Relaxed surfaces of Hg2SbPd5 (P4/mmm)

Miller indices refer to the conventional cell with roughly a = 4.2 Å, c = 7.7 Å. A slab's termination, or an adsorbate's site, needn't be the most stable one. Unless it was free, the lattice is the bulk crystal's, which may come from another functional.

A (001) slab (4 Hg, 10 Pd and 2 Sb atoms), relaxed in r2SCAN with the first 9 atoms held:
16
Lattice="4.1893 0 0 0 4.1893 0 0 0 29.6404" pbc="T T F"
Hg 2.095 2.095 6.119
Pd 2.095 0 7.936
Pd 0 2.095 7.936
Sb 0 0 9.73
Pd 2.095 2.095 9.73
Pd 2.095 0 11.589
Pd 0 2.095 11.589
Hg 0 0 13.57
Hg 2.095 2.095 13.57
Pd 2.095 0 15.558
Pd 0 2.095 15.558
Pd 2.095 2.095 17.393
Sb 0 0 17.469
Pd 2.095 0 19.253
Pd 0 2.095 19.253
Hg 0 0 21.159

A (001) slab with H added as an adsorbate (1 H, 16 Hg, 40 Pd and 8 Sb atoms), relaxed in r2SCAN with the first 36 atoms held:
65
Lattice="8.3786 0 0 0 8.3786 0 0 0 29.6404" pbc="T T F"
Hg 2.095 2.095 6.119
Hg 6.284 2.095 6.119
Hg 2.095 6.284 6.119
Hg 6.284 6.284 6.119
Pd 2.095 0 7.936
Pd 6.284 0 7.936
Pd 0 2.095 7.936
Pd 4.189 2.095 7.936
Pd 2.095 4.189 7.936
Pd 6.284 4.189 7.936
Pd 0 6.284 7.936
Pd 4.189 6.284 7.936
Sb 0 0 9.73
Sb 4.189 0 9.73
Pd 2.095 2.095 9.73
Pd 6.284 2.095 9.73
Sb 0 4.189 9.73
Sb 4.189 4.189 9.73
Pd 2.095 6.284 9.73
Pd 6.284 6.284 9.73
Pd 2.095 0 11.589
Pd 6.284 0 11.589
Pd 0 2.095 11.589
Pd 4.189 2.095 11.589
Pd 2.095 4.189 11.589
Pd 6.284 4.189 11.589
Pd 0 6.284 11.589
Pd 4.189 6.284 11.589
Hg 0 0 13.57
Hg 4.189 0 13.57
Hg 2.095 2.095 13.57
Hg 6.284 2.095 13.57
Hg 0 4.189 13.57
Hg 4.189 4.189 13.57
Hg 2.095 6.284 13.57
Hg 6.284 6.284 13.57
Pd 2.092 0.005 15.547
Pd 4.182 2.096 15.541
Pd 6.287 4.181 15.541
Pd 0.007 6.28 15.534
Pd 6.288 0.003 15.557
Pd 0.001 2.096 15.597
Pd 2.092 4.186 15.591
Pd 4.185 6.279 15.563
Pd 2.123 2.07 17.416
Pd 6.24 2.1 17.409
Pd 2.079 6.319 17.409
Pd 6.304 6.269 17.387
Sb 4.219 4.191 17.454
Sb 8.353 4.218 17.458
Sb 8.371 8.343 17.455
Sb 4.204 8.366 17.45
Pd 8.375 2.091 19.238
Pd 2.096 4.189 19.246
Pd 4.189 6.281 19.228
Pd 6.284 8.376 19.236
Pd 2.095 0.019 19.314
H 2.223 1.97 19.32
Pd 4.167 2.091 19.322
Pd 6.284 4.178 19.264
Pd 0.009 6.283 19.273
Hg 4.2 4.236 21.168
Hg 8.373 4.187 21.158
Hg 4.238 8.322 21.177
Hg 8.335 8.373 21.169

A (001) slab with H added as an adsorbate (1 H, 16 Hg, 40 Pd and 8 Sb atoms), relaxed in r2SCAN with the first 36 atoms held:
65
Lattice="8.3786 0 0 0 8.3786 0 0 0 29.6404" pbc="T T F"
Hg 0 0 6.005
Hg 4.189 0 6.005
Hg 0 4.189 6.005
Hg 4.189 4.189 6.005
Pd 2.095 0 7.909
Pd 6.284 0 7.909
Pd 0 2.095 7.909
Pd 4.189 2.095 7.909
Pd 2.095 4.189 7.909
Pd 6.284 4.189 7.909
Pd 0 6.284 7.909
Pd 4.189 6.284 7.909
Sb 0 0 9.73
Sb 4.189 0 9.73
Pd 2.095 2.095 9.73
Pd 6.284 2.095 9.73
Sb 0 4.189 9.73
Sb 4.189 4.189 9.73
Pd 2.095 6.284 9.73
Pd 6.284 6.284 9.73
Pd 2.095 0 11.589
Pd 6.284 0 11.589
Pd 0 2.095 11.589
Pd 4.189 2.095 11.589
Pd 2.095 4.189 11.589
Pd 6.284 4.189 11.589
Pd 0 6.284 11.589
Pd 4.189 6.284 11.589
Hg 0 0 13.57
Hg 4.189 0 13.57
Hg 2.095 2.095 13.57
Hg 6.284 2.095 13.57
Hg 0 4.189 13.57
Hg 4.189 4.189 13.57
Hg 2.095 6.284 13.57
Hg 6.284 6.284 13.57
Pd 0 6.305 15.421
Pd 4.189 2.062 15.517
Pd 2.149 4.229 15.496
Pd 6.23 4.229 15.496
Pd 0 1.976 15.601
Pd 2.094 8.357 15.697
Pd 6.284 8.357 15.697
Pd 4.189 6.334 15.773
Sb 0 4.071 17.297
Sb 4.189 0.155 17.425
Sb 4.189 4.095 17.415
Pd 2.111 2.301 17.469
Pd 6.267 2.301 17.469
Pd 1.759 6.118 17.522
Pd 6.619 6.118 17.522
Sb 0 8.236 17.519
Pd 4.189 6.237 18.843
Pd 2.203 0.016 19.12
Pd 6.176 0.016 19.12
Pd 0 1.802 19.282
Pd 4.189 2.253 19.318
Pd 1.531 4.177 19.552
Pd 6.847 4.177 19.552
Pd 0 6.563 19.76
H 0 4.765 20.307
Hg 2.494 6.366 20.998
Hg 5.885 6.366 20.998
Hg 2.11 1.964 21.098
Hg 6.269 1.964 21.098

A (001) slab with H added as an adsorbate (1 H, 16 Hg, 40 Pd and 8 Sb atoms), relaxed in r2SCAN with the first 36 atoms held:
65
Lattice="8.3786 0 0 0 8.3786 0 0 0 29.6404" pbc="T T F"
Hg 0 0 6.005
Hg 4.189 0 6.005
Hg 0 4.189 6.005
Hg 4.189 4.189 6.005
Pd 2.095 0 7.909
Pd 6.284 0 7.909
Pd 0 2.095 7.909
Pd 4.189 2.095 7.909
Pd 2.095 4.189 7.909
Pd 6.284 4.189 7.909
Pd 0 6.284 7.909
Pd 4.189 6.284 7.909
Sb 0 0 9.73
Sb 4.189 0 9.73
Pd 2.095 2.095 9.73
Pd 6.284 2.095 9.73
Sb 0 4.189 9.73
Sb 4.189 4.189 9.73
Pd 2.095 6.284 9.73
Pd 6.284 6.284 9.73
Pd 2.095 0 11.589
Pd 6.284 0 11.589
Pd 0 2.095 11.589
Pd 4.189 2.095 11.589
Pd 2.095 4.189 11.589
Pd 6.284 4.189 11.589
Pd 0 6.284 11.589
Pd 4.189 6.284 11.589
Hg 0 0 13.57
Hg 4.189 0 13.57
Hg 2.095 2.095 13.57
Hg 6.284 2.095 13.57
Hg 0 4.189 13.57
Hg 4.189 4.189 13.57
Hg 2.095 6.284 13.57
Hg 6.284 6.284 13.57
Pd 0.002 2.095 15.392
Pd 4.189 6.284 15.454
Pd 2.109 0.033 15.58
Pd 6.269 0.032 15.581
Pd 2.109 4.157 15.58
Pd 6.27 4.158 15.581
Pd 8.375 6.283 15.654
Pd 4.194 2.094 15.82
Pd 2.205 6.284 17.383
Pd 6.166 6.284 17.391
Sb 8.375 0.016 17.467
Pd 1.756 2.095 17.471
Pd 6.632 2.094 17.482
Sb 8.375 4.171 17.469
Sb 4.188 4.323 17.461
Sb 4.188 8.245 17.463
Pd 4.188 2.095 18.882
Pd 8.376 6.284 19.13
Pd 2.085 4.207 19.223
Pd 6.287 4.205 19.238
Pd 2.083 8.361 19.223
Pd 6.289 8.362 19.239
Pd 4.184 6.284 19.398
Pd 8.346 2.09 19.727
Hg 2.452 2.095 20.967
Hg 5.92 2.095 20.992
Hg 1.998 6.283 21.074
Hg 6.374 6.282 21.075
H 0.347 2.076 21.306

A (001) slab with S added as an adsorbate (16 Hg, 40 Pd, 1 S and 8 Sb atoms), relaxed in r2SCAN with the first 36 atoms held:
65
Lattice="8.3786 0 0 0 8.3786 0 0 0 29.6404" pbc="T T F"
Hg 2.095 2.095 6.119
Hg 6.284 2.095 6.119
Hg 2.095 6.284 6.119
Hg 6.284 6.284 6.119
Pd 2.095 0 7.936
Pd 6.284 0 7.936
Pd 0 2.095 7.936
Pd 4.189 2.095 7.936
Pd 2.095 4.189 7.936
Pd 6.284 4.189 7.936
Pd 0 6.284 7.936
Pd 4.189 6.284 7.936
Sb 0 0 9.73
Sb 4.189 0 9.73
Pd 2.095 2.095 9.73
Pd 6.284 2.095 9.73
Sb 0 4.189 9.73
Sb 4.189 4.189 9.73
Pd 2.095 6.284 9.73
Pd 6.284 6.284 9.73
Pd 2.095 0 11.589
Pd 6.284 0 11.589
Pd 0 2.095 11.589
Pd 4.189 2.095 11.589
Pd 2.095 4.189 11.589
Pd 6.284 4.189 11.589
Pd 0 6.284 11.589
Pd 4.189 6.284 11.589
Hg 0 0 13.57
Hg 4.189 0 13.57
Hg 2.095 2.095 13.57
Hg 6.284 2.095 13.57
Hg 0 4.189 13.57
Hg 4.189 4.189 13.57
Hg 2.095 6.284 13.57
Hg 6.284 6.284 13.57
Pd 4.2 2.095 15.54
Pd 8.368 2.095 15.54
Pd 2.095 4.2 15.54
Pd 2.095 8.368 15.54
Pd 6.284 4.192 15.57
Pd 4.192 6.284 15.57
Pd 8.376 6.284 15.57
Pd 6.284 8.376 15.57
Pd 2.095 2.095 17.351
Pd 6.284 2.095 17.434
Sb 4.194 4.194 17.435
Sb 8.374 4.194 17.435
Pd 2.095 6.284 17.434
Pd 6.284 6.284 17.435
Sb 4.194 8.374 17.435
Sb 8.374 8.374 17.435
Pd 4.19 2.095 19.196
Pd 8.377 2.095 19.196
Pd 2.095 4.19 19.196
Pd 2.095 8.377 19.196
Pd 6.284 0.025 19.333
Pd 6.284 4.165 19.333
Pd 0.025 6.284 19.333
Pd 4.165 6.284 19.333
S 6.284 6.284 20.467
Hg 0.264 0.264 21.251
Hg 3.925 0.264 21.251
Hg 0.264 3.925 21.251
Hg 3.925 3.925 21.251

A (001) slab (16 Hg, 40 Pd and 8 Sb atoms), relaxed in r2SCAN with the first 36 atoms held:
64
Lattice="8.3786 0 0 0 8.3786 0 0 0 29.6404" pbc="T T F"
Hg 2.095 2.095 6.119
Hg 6.284 2.095 6.119
Hg 2.095 6.284 6.119
Hg 6.284 6.284 6.119
Pd 2.095 0 7.936
Pd 6.284 0 7.936
Pd 0 2.095 7.936
Pd 4.189 2.095 7.936
Pd 2.095 4.189 7.936
Pd 6.284 4.189 7.936
Pd 0 6.284 7.936
Pd 4.189 6.284 7.936
Sb 0 0 9.73
Sb 4.189 0 9.73
Pd 2.095 2.095 9.73
Pd 6.284 2.095 9.73
Sb 0 4.189 9.73
Sb 4.189 4.189 9.73
Pd 2.095 6.284 9.73
Pd 6.284 6.284 9.73
Pd 2.095 0 11.589
Pd 6.284 0 11.589
Pd 0 2.095 11.589
Pd 4.189 2.095 11.589
Pd 2.095 4.189 11.589
Pd 6.284 4.189 11.589
Pd 0 6.284 11.589
Pd 4.189 6.284 11.589
Hg 0 0 13.57
Hg 4.189 0 13.57
Hg 2.095 2.095 13.57
Hg 6.284 2.095 13.57
Hg 0 4.189 13.57
Hg 4.189 4.189 13.57
Hg 2.095 6.284 13.57
Hg 6.284 6.284 13.57
Pd 2.095 0 15.556
Pd 6.284 0 15.557
Pd 0 2.095 15.556
Pd 4.189 2.095 15.556
Pd 2.095 4.189 15.556
Pd 6.284 4.189 15.557
Pd 0 6.284 15.557
Pd 4.189 6.284 15.557
Pd 2.095 2.095 17.393
Pd 6.284 2.095 17.393
Pd 2.095 6.284 17.393
Pd 6.284 6.284 17.394
Sb 0 0 17.468
Sb 4.19 0 17.468
Sb 0 4.19 17.468
Sb 4.19 4.19 17.468
Pd 2.095 0.001 19.252
Pd 6.284 0.001 19.253
Pd 0.001 2.095 19.252
Pd 4.189 2.095 19.252
Pd 2.095 4.189 19.252
Pd 6.284 4.189 19.253
Pd 0.001 6.284 19.253
Pd 4.189 6.284 19.253
Hg 0 0 21.155
Hg 4.189 0 21.155
Hg 0 4.189 21.155
Hg 4.189 4.189 21.155
